Relaxed surfaces of Zr3CP (Cmcm)

Miller indices refer to the conventional cell with roughly a = 3.5 Å, b = 11.1 Å, c = 8.6 Å. A slab's termination, or an adsorbate's site, needn't be the most stable one. Unless it was free, the lattice is the bulk crystal's, which may come from another functional.

A (130) slab (10 C, 10 P and 30 Zr atoms), relaxed in r2SCAN:
50
Lattice="7.5988 0 0 0 8.676 0 0 0 26.3279" pbc="T T F"
P 1.974 6.507 7.454
Zr 4.603 6.507 7.698
Zr 7.305 4.896 7.948
Zr 7.305 8.118 7.948
C 5.113 4.345 8.122
C 5.113 8.669 8.122
P 0.676 2.169 8.326
Zr 2.893 0.48 8.435
Zr 2.893 3.858 8.435
Zr 5.644 2.169 8.673
Zr 2.304 6.507 10.136
P 7.231 6.507 10.051
Zr 5.068 4.838 10.421
Zr 5.068 8.176 10.421
C 2.796 0.018 10.633
C 2.796 4.32 10.633
Zr 0.558 0.511 10.844
Zr 0.558 3.827 10.844
Zr 3.394 2.169 11.145
P 6.023 2.169 11.262
P 4.862 6.507 12.57
Zr 7.516 6.507 12.677
Zr 2.678 4.832 12.904
Zr 2.678 8.182 12.904
C 0.432 0 13.164
C 0.432 4.338 13.164
Zr 5.786 0.494 13.424
Zr 5.786 3.844 13.424
Zr 0.947 2.169 13.651
P 3.602 2.169 13.758
P 2.44 6.507 15.065
Zr 5.07 6.507 15.183
Zr 0.307 4.849 15.484
Zr 0.307 8.165 15.484
C 5.668 4.356 15.695
C 5.668 8.658 15.695
Zr 3.396 0.5 15.907
Zr 3.396 3.838 15.907
Zr 6.16 2.169 16.192
P 1.233 2.169 16.277
Zr 2.82 6.507 17.655
Zr 5.571 4.817 17.893
Zr 5.571 8.196 17.893
P 0.189 6.507 18.002
C 3.351 0.007 18.206
C 3.351 4.331 18.206
Zr 1.159 0.558 18.38
Zr 1.159 3.78 18.38
Zr 3.861 2.169 18.63
P 6.489 2.169 18.874

A (130) slab with P2Zr6 beyond the crystal's formula (18 C, 20 P and 60 Zr atoms), relaxed in r2SCAN:
98
Lattice="8.676 0 0 0 15.1977 0 0 0 26.3279" pbc="T T F"
P 6.446 5.566 7.472
P 6.517 13.173 7.453
Zr 6.508 10.548 7.701
Zr 6.482 2.917 7.812
Zr 8.086 0.112 7.895
Zr 4.872 0.248 7.954
Zr 8.117 7.84 7.956
Zr 4.886 7.862 7.953
C 4.351 2.461 8.135
C 4.336 10.067 8.126
C 8.659 10.053 8.125
P 2.158 6.908 8.345
P 2.166 14.503 8.296
Zr 3.878 4.699 8.427
Zr 0.468 12.291 8.43
Zr 3.847 12.293 8.433
Zr 0.481 4.756 8.468
Zr 2.195 1.947 8.666
Zr 2.162 9.537 8.666
P 6.545 0.418 9.998
Zr 6.507 5.283 10.148
P 6.5 7.958 10.051
Zr 6.503 12.901 10.135
Zr 4.836 10.122 10.419
Zr 8.169 10.126 10.422
Zr 4.815 2.526 10.457
Zr 8.212 2.558 10.451
C 4.319 4.804 10.642
C 0.015 12.395 10.637
C 4.317 12.393 10.628
C 0.027 4.827 10.656
Zr 3.825 7.038 10.848
Zr 0.506 14.643 10.827
Zr 3.823 14.631 10.847
Zr 0.507 7.049 10.862
Zr 2.171 4.204 11.142
Zr 2.165 11.804 11.147
P 2.191 1.57 11.254
P 2.171 9.177 11.255
P 6.517 2.744 12.566
P 6.505 10.337 12.569
Zr 6.509 0.086 12.666
Zr 6.505 7.683 12.676
Zr 4.834 4.921 12.909
Zr 8.185 4.921 12.905
Zr 4.833 12.523 12.906
Zr 8.177 12.524 12.906
C 0 7.166 13.164
C 4.338 7.166 13.164
C 0 14.765 13.164
C 4.338 14.765 13.164
Zr 0.499 1.809 13.422
Zr 3.843 1.81 13.422
Zr 0.491 9.411 13.423
Zr 3.842 9.411 13.419
Zr 2.171 6.649 13.651
Zr 2.167 14.247 13.662
P 2.171 3.995 13.759
P 2.159 11.588 13.762
P 6.505 5.155 15.073
P 6.485 12.762 15.074
Zr 6.511 2.528 15.181
Zr 6.505 10.129 15.186
Zr 4.851 7.295 15.48
Zr 8.169 7.284 15.466
Zr 4.853 14.899 15.481
Zr 8.17 14.887 15.5
C 4.359 1.939 15.7
C 8.661 1.938 15.691
C 4.357 9.529 15.686
C 8.649 9.506 15.672
Zr 0.507 4.207 15.906
Zr 3.84 4.211 15.909
Zr 0.464 11.775 15.877
Zr 3.861 11.806 15.871
Zr 2.173 1.432 16.193
Zr 2.169 9.05 16.18
P 2.176 6.375 16.277
P 2.131 13.915 16.329
Zr 6.514 4.796 17.662
Zr 6.481 12.385 17.662
Zr 4.829 2.04 17.895
Zr 8.208 2.042 17.898
Zr 4.798 9.634 17.901
Zr 8.195 9.577 17.86
P 6.518 7.425 17.983
P 6.51 15.028 18.032
C 0.017 4.279 18.203
C 4.34 4.266 18.202
C 4.325 11.871 18.193
Zr 0.559 6.493 18.372
Zr 3.79 6.47 18.375
Zr 3.804 14.084 18.374
Zr 0.59 14.22 18.433
Zr 2.194 11.415 18.516
Zr 2.168 3.784 18.627
P 2.159 1.159 18.875
P 2.23 8.767 18.856

A (130) slab with P2Zr6 beyond the crystal's formula (8 C, 10 P and 30 Zr atoms), relaxed in r2SCAN:
48
Lattice="7.5988 0 0 0 8.676 0 0 0 26.3279" pbc="T T F"
P 2.106 6.426 7.469
Zr 4.758 6.486 7.846
Zr 7.586 8.085 7.888
Zr 7.399 4.852 7.96
C 5.172 4.336 8.14
P 0.724 2.163 8.336
Zr 2.928 3.877 8.421
Zr 2.86 0.456 8.458
Zr 5.68 2.189 8.667
P 7.18 6.554 9.98
Zr 2.303 6.501 10.151
Zr 5.082 4.811 10.462
Zr 5.039 8.213 10.46
C 2.809 4.319 10.637
C 2.78 0.024 10.663
Zr 0.547 0.504 10.84
Zr 0.572 3.816 10.853
Zr 3.387 2.17 11.146
P 6.021 2.192 11.249
P 4.855 6.518 12.568
Zr 7.512 6.506 12.661
Zr 2.672 4.838 12.912
Zr 2.671 8.18 12.907
C 0.432 0 13.164
C 0.432 4.338 13.164
Zr 5.792 0.496 13.421
Zr 5.792 3.838 13.416
Zr 0.952 2.17 13.667
P 3.609 2.158 13.76
P 2.442 6.484 15.079
Zr 5.077 6.506 15.182
Zr 0.293 4.86 15.475
Zr 0.318 8.172 15.488
C 5.655 4.357 15.691
C 5.684 8.652 15.665
Zr 3.424 0.463 15.868
Zr 3.381 3.865 15.866
Zr 6.161 2.175 16.177
P 1.284 2.122 16.348
Zr 2.784 6.487 17.661
Zr 5.536 4.799 17.907
Zr 5.604 8.22 17.87
P 0.141 6.513 17.992
C 3.292 4.34 18.187
Zr 0.878 0.591 18.44
Zr 1.065 3.824 18.368
Zr 3.706 2.19 18.482
P 6.358 2.25 18.859

A (130) slab with P6Zr18 beyond the crystal's formula (14 C, 20 P and 60 Zr atoms), relaxed in r2SCAN:
94
Lattice="8.676 0 0 0 15.1977 0 0 0 26.3279" pbc="T T F"
P 6.495 5.405 7.499
P 6.433 13.056 7.484
Zr 6.484 10.407 7.828
Zr 8.115 0.033 7.892
Zr 4.888 0.093 7.912
Zr 8.075 7.56 7.889
Zr 6.523 2.691 8.026
Zr 4.859 7.736 7.966
C 4.342 9.985 8.132
P 2.172 6.833 8.382
Zr 0.442 12.337 8.435
Zr 3.894 12.253 8.395
P 2.162 14.434 8.39
Zr 0.446 4.662 8.451
Zr 3.875 4.659 8.459
Zr 2.201 9.48 8.649
Zr 2.161 1.909 8.719
P 6.516 0.457 9.941
P 6.554 7.987 9.985
Zr 6.503 12.911 10.147
Zr 6.502 5.264 10.177
Zr 4.819 10.105 10.449
Zr 8.211 10.14 10.443
Zr 4.788 2.52 10.495
Zr 8.227 2.532 10.501
C 0.021 12.403 10.635
C 4.322 12.378 10.618
C 0.025 4.802 10.68
C 4.311 4.796 10.671
Zr 0.502 7.036 10.833
Zr 0.509 14.637 10.837
Zr 3.823 14.627 10.828
Zr 3.823 7.023 10.859
Zr 2.167 4.195 11.15
Zr 2.173 11.811 11.126
P 2.188 9.175 11.234
P 2.171 1.55 11.288
P 6.508 2.744 12.589
P 6.52 10.342 12.556
Zr 6.505 0.08 12.669
Zr 6.509 7.684 12.663
Zr 4.83 4.927 12.923
Zr 8.183 4.928 12.926
Zr 4.835 12.527 12.893
Zr 8.184 12.527 12.888
C 0 7.166 13.164
C 4.338 7.166 13.164
C 0 14.765 13.164
C 4.338 14.765 13.164
Zr 0.492 1.806 13.44
Zr 3.841 1.806 13.435
Zr 0.493 9.405 13.402
Zr 3.846 9.405 13.405
Zr 2.167 6.648 13.665
P 2.168 11.588 13.739
Zr 2.171 14.253 13.659
P 2.156 3.991 13.772
P 6.505 12.782 15.04
P 6.488 5.158 15.094
Zr 6.503 2.522 15.202
Zr 6.509 10.137 15.178
Zr 4.853 7.31 15.469
Zr 8.174 7.296 15.495
Zr 4.853 14.903 15.5
Zr 8.167 14.893 15.491
C 8.651 9.53 15.648
C 8.655 1.93 15.693
C 4.354 1.954 15.71
C 4.365 9.537 15.657
Zr 0.449 11.801 15.827
Zr 3.888 11.813 15.833
Zr 0.465 4.192 15.884
Zr 3.857 4.228 15.879
Zr 2.173 1.422 16.181
Zr 2.174 9.069 16.151
P 2.122 6.346 16.343
P 2.16 13.875 16.387
Zr 6.515 12.424 17.609
Zr 6.475 4.853 17.679
Zr 8.234 1.996 17.893
Zr 4.782 2.08 17.933
P 6.504 7.5 17.946
Zr 4.801 9.674 17.869
Zr 8.229 9.671 17.877
P 6.514 15.096 17.938
C 4.334 4.348 18.196
Zr 2.153 11.641 18.302
Zr 3.817 6.596 18.362
Zr 0.601 6.773 18.439
Zr 3.788 14.24 18.416
Zr 0.561 14.3 18.436
Zr 2.192 3.926 18.5
P 2.243 1.276 18.844
P 2.181 8.928 18.829

A (130) slab with P4Zr12 beyond the crystal's formula (6 C, 10 P and 30 Zr atoms), relaxed in r2SCAN:
46
Lattice="7.5988 0 0 0 8.676 0 0 0 26.3279" pbc="T T F"
P 2.231 6.507 7.512
Zr 0.009 4.903 7.901
Zr 0.009 8.111 7.901
Zr 4.93 6.507 8.006
Zr 2.945 0.435 8.431
P 0.806 2.169 8.434
Zr 2.945 3.903 8.431
Zr 5.736 2.169 8.704
P 7.172 6.507 9.943
Zr 2.318 6.507 10.175
Zr 5.082 4.791 10.483
Zr 5.082 8.223 10.483
C 2.813 0.021 10.656
C 2.813 4.317 10.656
Zr 0.575 0.509 10.833
Zr 0.575 3.829 10.833
Zr 3.4 2.169 11.13
P 6.047 2.169 11.273
P 4.855 6.507 12.577
Zr 7.519 6.507 12.67
Zr 2.669 4.826 12.907
Zr 2.669 8.187 12.907
C 0.432 0 13.164
C 0.432 4.338 13.164
Zr 5.795 0.488 13.42
Zr 5.795 3.85 13.42
Zr 0.945 2.169 13.658
P 3.608 2.169 13.751
P 2.417 6.507 15.055
Zr 5.064 6.507 15.198
Zr 0.29 4.847 15.495
Zr 0.29 8.167 15.495
C 5.651 4.359 15.672
C 5.651 8.655 15.672
Zr 3.381 0.453 15.845
Zr 3.381 3.885 15.845
Zr 6.146 2.169 16.153
P 1.291 2.169 16.385
Zr 2.728 6.507 17.624
Zr 5.518 4.773 17.897
P 0.059 6.507 17.894
Zr 5.518 8.241 17.897
Zr 3.534 2.169 18.322
Zr 0.856 0.565 18.427
Zr 0.856 3.773 18.427
P 6.233 2.169 18.816

A (130) slab with C2Zr6 beyond the crystal's formula (20 C, 18 P and 60 Zr atoms), relaxed in r2SCAN:
98
Lattice="8.676 0 0 0 15.1977 0 0 0 26.3279" pbc="T T F"
P 6.507 13.239 7.447
Zr 6.507 10.612 7.683
Zr 6.507 3.037 7.789
Zr 4.835 7.98 7.939
Zr 8.179 7.98 7.939
Zr 4.899 0.323 7.954
Zr 8.114 0.323 7.954
C 0.003 2.5 8.139
C 4.335 2.5 8.139
C 0.004 10.102 8.114
C 4.334 10.102 8.114
P 2.169 6.958 8.245
P 2.169 14.522 8.333
Zr 0.478 12.327 8.429
Zr 3.86 12.327 8.429
Zr 0.572 4.684 8.49
Zr 3.766 4.684 8.49
Zr 2.169 1.933 8.705
Zr 2.169 9.58 8.669
Zr 6.507 5.29 10.041
P 6.507 7.937 10
P 6.507 0.374 10.056
Zr 6.507 12.897 10.127
Zr 4.838 2.534 10.447
Zr 8.176 2.534 10.447
Zr 4.842 10.134 10.41
Zr 8.172 10.134 10.41
C 0.02 4.811 10.647
C 4.318 4.811 10.647
C 0.017 12.411 10.625
C 4.321 12.411 10.625
Zr 0.508 14.648 10.842
Zr 3.83 14.648 10.842
Zr 0.517 7.05 10.853
Zr 3.821 7.05 10.853
Zr 2.169 11.813 11.128
Zr 2.169 4.201 11.2
P 2.169 9.188 11.245
P 2.169 1.567 11.288
P 6.507 10.342 12.544
P 6.507 2.722 12.592
Zr 6.507 7.692 12.64
Zr 6.507 0.076 12.686
Zr 4.852 4.921 12.899
Zr 8.162 4.921 12.899
Zr 4.829 12.517 12.89
Zr 8.185 12.517 12.89
C 0 7.166 13.164
C 4.338 7.166 13.164
C 0 14.765 13.164
C 4.338 14.765 13.164
Zr 0.491 1.815 13.438
Zr 3.847 1.815 13.438
Zr 0.514 9.412 13.429
Zr 3.824 9.412 13.429
Zr 2.169 14.257 13.642
Zr 2.169 6.641 13.688
P 2.169 11.61 13.736
P 2.169 3.99 13.784
P 6.507 12.765 15.04
P 6.507 5.145 15.083
Zr 6.507 10.132 15.127
Zr 6.507 2.52 15.2
Zr 4.854 7.283 15.475
Zr 8.159 7.283 15.475
Zr 4.846 14.883 15.486
Zr 8.168 14.883 15.486
C 4.355 1.922 15.703
C 8.659 1.922 15.703
C 4.358 9.522 15.681
C 8.656 9.522 15.681
Zr 0.504 4.199 15.918
Zr 3.834 4.199 15.918
Zr 0.5 11.799 15.881
Zr 3.838 11.799 15.881
Zr 2.169 1.435 16.201
P 2.169 6.396 16.328
Zr 2.169 9.043 16.287
P 2.169 13.959 16.272
Zr 6.507 12.4 17.623
Zr 6.507 4.753 17.659
Zr 4.91 9.649 17.838
Zr 8.104 9.649 17.838
Zr 4.816 2.006 17.899
Zr 8.198 2.006 17.899
P 6.507 15.008 17.995
P 6.507 7.374 18.083
C 4.342 4.231 18.214
C 8.672 4.231 18.214
C 4.341 11.833 18.189
C 8.673 11.833 18.189
Zr 0.497 6.353 18.389
Zr 3.841 6.353 18.389
Zr 0.562 14.01 18.374
Zr 3.776 14.01 18.374
Zr 2.169 11.295 18.539
Zr 2.169 3.721 18.645
P 2.169 1.094 18.881
